Relaxed structures: Pm-3m Ba3SnO(100) on P42/mnm GeO2(100)

3 cells of Ba3SnO(100) on 7 of GeO2(100), with [010] along [01-1]; the film is strained by +3.6% and −3.7% in the plane and +0.3% along its normal. The learned potential PET-MAD placed the film on the substrate, for up to three pairs of terminations. DFT then relaxed up to 6 Å on each side of the interface, with the rest of the substrate held and the rest of the film rigid, and the same atoms of each slab alone.

The interface (27 Ba, 56 Ge, 121 O and 9 Sn atoms), relaxed in r2SCAN+rVV10:
213
Lattice="2.8753 4.3996 0 -14.3764 8.7991 0 0 0 48" pbc="T T F"
O -0.001 1.603 7.159
O -8.627 6.002 7.159
O -5.751 6.002 7.159
O -2.876 6.002 7.159
O -0.001 6.002 7.159
O -11.502 10.402 7.159
O -8.627 10.402 7.159
Ge -1.438 2.125 8.131
Ge -10.064 6.524 8.131
Ge -7.189 6.524 8.131
Ge -4.314 6.524 8.131
Ge -1.438 6.524 8.131
Ge -12.939 10.924 8.131
Ge -10.064 10.924 8.131
O -2.875 3.203 8.901
O 0 3.203 8.901
O -11.501 7.603 8.901
O -8.626 7.603 8.901
O -5.75 7.603 8.901
O -2.875 7.603 8.901
O -11.501 12.002 8.901
O -1.438 0.923 9.515
O -7.188 5.323 9.515
O -4.313 5.323 9.515
O -1.438 5.323 9.515
O -12.939 9.722 9.515
O -10.064 9.722 9.515
O -7.188 9.722 9.515
Ge 0 0.002 10.329
Ge -5.75 4.402 10.329
Ge -2.875 4.402 10.329
Ge 0 4.402 10.329
Ge -11.501 8.802 10.329
Ge -8.626 8.802 10.329
Ge -5.75 8.802 10.329
O -4.312 3.545 11.174
O -1.437 3.545 11.174
O 1.438 3.545 11.174
O -12.938 7.944 11.174
O -10.063 7.944 11.174
O -7.188 7.944 11.174
O -4.312 7.944 11.174
O 0 1.345 11.681
O -8.626 5.744 11.681
O -5.751 5.744 11.681
O -2.875 5.744 11.681
O 0 5.744 11.681
O -11.501 10.144 11.681
O -8.626 10.144 11.681
Ge -1.438 2.2 12.532
Ge 1.438 2.2 12.532
Ge -10.063 6.599 12.532
Ge -7.188 6.599 12.532
Ge -4.313 6.599 12.532
Ge -1.438 6.599 12.532
Ge -10.063 10.999 12.532
O -2.875 3.055 13.388
O 0 3.055 13.388
O -11.501 7.455 13.388
O -8.626 7.455 13.388
O -5.751 7.455 13.388
O -2.875 7.455 13.388
O -11.501 11.855 13.388
O -7.188 5.255 13.876
O -4.313 5.255 13.876
O -1.438 5.255 13.876
O 1.438 5.255 13.876
O -12.939 9.655 13.876
O -10.063 9.655 13.876
O -7.188 9.655 13.876
Ge 0 0 14.732
Ge -5.751 4.4 14.732
Ge -2.875 4.4 14.732
Ge 0 4.4 14.732
Ge -11.501 8.799 14.732
Ge -8.626 8.799 14.732
Ge -5.75 8.799 14.732
O -4.313 3.544 15.588
O -1.438 3.544 15.588
O 1.438 3.544 15.588
O -12.939 7.943 15.588
O -10.063 7.943 15.588
O -7.188 7.943 15.588
O -4.313 7.943 15.588
O 0 1.344 16.076
O -8.626 5.744 16.076
O -5.751 5.744 16.076
O -2.875 5.744 16.076
O 0 5.744 16.076
O -11.501 10.143 16.076
O -8.626 10.143 16.076
Ge -1.438 2.2 16.932
Ge 1.438 2.2 16.932
Ge -10.063 6.599 16.932
Ge -7.188 6.599 16.932
Ge -4.313 6.599 16.932
Ge -1.438 6.599 16.932
Ge -10.063 10.999 16.932
O -2.875 3.055 17.788
O 0 3.055 17.788
O -11.501 7.455 17.788
O -8.626 7.455 17.788
O -5.751 7.455 17.788
O -2.875 7.455 17.788
O -11.501 11.855 17.788
O -7.188 5.255 18.276
O -4.313 5.255 18.276
O -1.438 5.255 18.276
O 1.438 5.255 18.276
O -12.939 9.655 18.276
O -10.063 9.655 18.276
O -7.188 9.655 18.276
Ge 0 0 19.132
Ge -5.751 4.4 19.132
Ge -2.875 4.4 19.132
Ge 0 4.4 19.132
Ge -11.501 8.799 19.132
Ge -8.626 8.799 19.132
Ge -5.75 8.799 19.132
O -4.308 3.55 20.017
O 1.444 3.548 19.977
O -1.441 3.555 20.006
O -12.939 7.948 19.996
O -10.072 7.933 20.011
O -7.195 7.952 20.018
O -4.309 7.955 20.013
O -0.011 1.334 20.494
O -8.627 5.729 20.525
O -5.734 5.742 20.516
O 0.002 5.734 20.549
O -11.5 10.138 20.486
O -8.64 10.121 20.509
O -2.867 5.739 20.557
Ge -1.439 2.232 21.346
Ge 1.438 2.211 21.269
Ge -10.076 6.537 21.346
Ge -10.072 11.005 21.303
Ge -7.17 6.628 21.358
Ge -4.328 6.636 21.362
Ge -1.424 6.619 21.364
O 0.052 3.134 22.105
O -8.702 7.44 22.215
O -11.533 7.477 22.182
O -2.867 7.484 22.233
O -11.491 11.904 22.164
O -2.864 3.137 22.265
O -5.759 7.518 22.261
O -7.161 5.42 22.738
O -12.946 9.804 22.716
O -1.397 0.994 22.789
O -4.241 5.335 22.82
O -7.346 9.715 22.845
O -10.125 9.777 22.755
O -1.347 5.43 22.906
Ge -5.763 4.535 23.299
Ge -11.574 8.764 23.445
Ge 0.104 4.277 23.508
Ge -8.789 8.685 23.515
Ge -11.482 13.161 23.477
Ge -2.678 4.388 23.66
Ge -5.962 8.792 23.858
O -1.2 3.479 24.401
O 1.534 3.745 24.529
O -10.256 8.248 24.575
O -12.964 8.324 24.573
O -7.629 8.088 24.718
O -6.003 4.088 24.908
O -3.339 4.685 25.227
Ba -6.88 5.952 26.492
Ba -2.99 6.738 26.747
Ba -1.971 3.078 26.883
Ba -11.543 8.733 26.961
Ba 1.863 3.722 27.177
O -5.344 8.015 27.186
Ba -7.759 9.461 27.165
O -0.282 5.141 27.257
O -9.98 10.844 27.32
Sn 0.487 1.487 29.73
Ba -0.579 5.244 29.723
Sn -9.145 7.321 29.707
Ba -5.208 8.028 29.658
Sn -4.321 4.428 29.763
Ba -10.117 10.99 29.785
Ba -1.929 2.943 32.482
Ba 1.905 3.677 32.482
O -0.491 5.143 32.482
Ba -6.721 5.876 32.482
Ba -2.887 6.61 32.482
O -5.283 8.076 32.482
Ba -11.513 8.809 32.482
Ba -7.679 9.543 32.482
O -10.075 11.009 32.482
Sn 0.467 1.477 35.209
Sn -4.325 4.41 35.209
Ba -0.491 5.143 35.209
Sn -9.117 7.343 35.209
Ba -5.283 8.076 35.209
Ba -10.075 11.009 35.209
Ba -1.923 2.943 37.93
Ba 1.907 3.676 37.905
Ba -6.715 5.876 37.93
Ba -2.885 6.609 37.905
Ba -11.507 8.809 37.93
Ba -7.677 9.542 37.905
O -0.495 5.145 38.076
O -5.287 8.078 38.076
O -10.079 11.011 38.076
Sn 0.465 1.475 40.357
Sn -4.327 4.408 40.357
Sn -9.119 7.341 40.357
Ba -0.488 5.141 40.823
Ba -5.28 8.074 40.823
Ba -10.072 11.007 40.823

The strained slab of Pm-3m Ba3SnO(100) alone (27 Ba, 9 O and 9 Sn atoms), relaxed in r2SCAN+rVV10:
45
Lattice="2.8753 4.3996 0 -14.3764 8.7991 0 0 0 28" pbc="T T F"
Ba -1.908 3.039 6.815
Ba -6.696 5.97 6.831
Ba -11.509 8.916 6.836
Ba 1.884 3.799 7.349
O -0.416 5.201 7.306
Ba -2.907 6.73 7.341
O -5.206 8.134 7.307
Ba -7.7 9.664 7.321
O -9.996 11.067 7.308
Sn 0.486 1.574 9.826
Sn -4.313 4.511 9.826
Sn -9.101 7.441 9.822
Ba -0.498 5.25 9.874
Ba -5.291 8.183 9.875
Ba -10.046 11.101 9.877
Ba -1.917 3.043 12.623
Ba 1.917 3.777 12.623
O -0.479 5.243 12.623
Ba -6.709 5.976 12.623
Ba -2.875 6.71 12.623
O -5.271 8.176 12.623
Ba -11.501 8.909 12.623
Ba -7.667 9.643 12.623
O -10.063 11.109 12.623
Sn 0.479 1.577 15.35
Sn -4.313 4.51 15.35
Ba -0.479 5.243 15.35
Sn -9.105 7.443 15.35
Ba -5.271 8.176 15.35
Ba -10.063 11.109 15.35
Ba 1.919 3.776 18.046
Ba -2.873 6.709 18.046
Ba -7.665 9.642 18.046
Ba -1.911 3.043 18.071
Ba -6.703 5.976 18.071
Ba -11.495 8.909 18.071
O -0.483 5.245 18.217
O -5.275 8.178 18.217
O -10.067 11.111 18.217
Sn 0.478 1.575 20.497
Sn -4.315 4.508 20.497
Sn -9.107 7.441 20.497
Ba -0.476 5.241 20.963
Ba -5.268 8.174 20.963
Ba -10.06 11.107 20.963

The strained slab of Pm-3m Ba3SnO(100) alone (27 Ba, 9 O and 9 Sn atoms), relaxed in r2SCAN+rVV10:
45
Lattice="2.8753 4.3996 0 -14.3764 8.7991 0 0 0 28" pbc="T T F"
Ba -1.438 1.725 7.064
Ba -6.23 4.658 7.064
Ba -11.023 7.591 7.064
Sn -2.397 5.392 7.567
Sn -7.189 8.325 7.567
Sn -11.981 11.258 7.567
O -1.438 1.725 9.821
O -6.231 4.658 9.821
O -11.023 7.591 9.821
Ba -3.834 3.192 9.907
Ba -0.001 3.925 9.891
Ba -8.627 6.125 9.907
Ba -4.793 6.858 9.891
Ba -13.419 9.058 9.907
Ba -9.585 9.791 9.891
Ba -1.438 1.725 12.64
Ba -6.23 4.658 12.64
Sn -2.397 5.391 12.64
Ba -11.023 7.591 12.64
Sn -7.189 8.324 12.64
Sn -11.981 11.257 12.64
O -1.438 1.725 15.366
Ba -3.834 3.191 15.366
Ba -0.001 3.924 15.366
O -6.23 4.658 15.366
Ba -8.627 6.124 15.366
Ba -4.793 6.857 15.366
O -11.023 7.591 15.366
Ba -13.419 9.057 15.366
Ba -9.585 9.79 15.366
Ba -1.437 1.721 18.108
Ba -6.229 4.654 18.108
Ba -11.021 7.587 18.108
Sn -2.391 5.386 18.26
Sn -7.183 8.319 18.26
Sn -11.975 11.252 18.26
O -1.425 1.708 20.656
Ba -3.832 3.183 20.727
O -6.217 4.641 20.656
Ba -8.624 6.116 20.727
O -11.009 7.574 20.656
Ba -13.416 9.049 20.727
Ba 0.015 3.912 20.98
Ba -4.778 6.845 20.98
Ba -9.57 9.778 20.98
